Relaxed point defects in Al2SiTe (I-42d)

Each is one defect in a periodic cell, named by the atoms that it adds and removes. Nearby atoms may have rearranged, and its site needn't be the most stable one. Unless it was free, the lattice is the bulk crystal's, which may come from another functional.

One Te vacancy (Al32Si16Te15), relaxed in r2SCANh:
63
Lattice="-11.892 0 0 0 -11.892 0 5.946 5.946 11.8976" pbc="T T T"
Te -8.913 -8.916 0.009
Si -5.946 -5.946 0
Si 0 -5.946 0
Te -2.979 -2.976 0.009
Si -5.946 0 0
Si 0 0 0
Al -10.669 -10.419 1.496
Al -4.71 -10.413 1.491
Al -1.209 -7.468 1.5
Al -7.151 -7.43 1.494
Al -4.741 -4.462 1.494
Al -10.682 -4.424 1.5
Al -7.182 -1.479 1.491
Al -1.223 -1.473 1.496
Si 0.001 -8.966 3.008
Si -5.932 -8.927 2.973
Te -2.966 -5.958 2.969
Te -8.926 -5.934 2.969
Si -5.96 -2.965 2.973
Si -0.001 -2.926 3.008
Te -8.951 -0.017 3.009
Te -2.941 0.017 3.009
Al 1.486 -7.699 4.447
Al -1.486 -4.193 4.447
Al -4.458 -1.748 4.447
Al -7.434 1.748 4.447
Al -4.424 -7.736 4.459
Al -7.468 -4.156 4.459
Al 1.383 -1.663 4.579
Al -1.383 1.663 4.579
Te -5.946 -5.946 5.949
Te 0 -5.946 5.944
Si -2.939 -2.932 5.924
Si 2.939 2.932 5.924
Si 2.932 -2.939 5.974
Te -5.946 0 5.954
Si -2.932 2.939 5.974
Al -1.663 -1.383 7.318
Al 1.663 1.383 7.318
Al -7.736 -7.468 7.438
Al -4.156 -4.424 7.438
Al -1.748 -7.434 7.451
Al 1.748 -4.458 7.451
Al -7.699 -1.486 7.45
Al -4.193 1.486 7.45
Si 2.965 -5.96 8.924
Si -2.965 -5.932 8.924
Te -5.934 -2.966 8.929
Te -0.017 -2.941 8.888
Si -2.926 0.001 8.889
Si 2.926 -0.001 8.889
Te 0.017 2.941 8.888
Te -5.958 2.966 8.929
Al -1.479 -4.71 10.407
Al 4.462 -4.741 10.404
Al -4.424 -1.209 10.398
Al 1.473 -1.223 10.401
Al -1.473 1.223 10.401
Al 4.424 1.209 10.398
Al -4.462 4.741 10.404
Al 1.479 4.71 10.407
Te 2.976 -2.979 11.889
Te -2.976 2.979 11.889
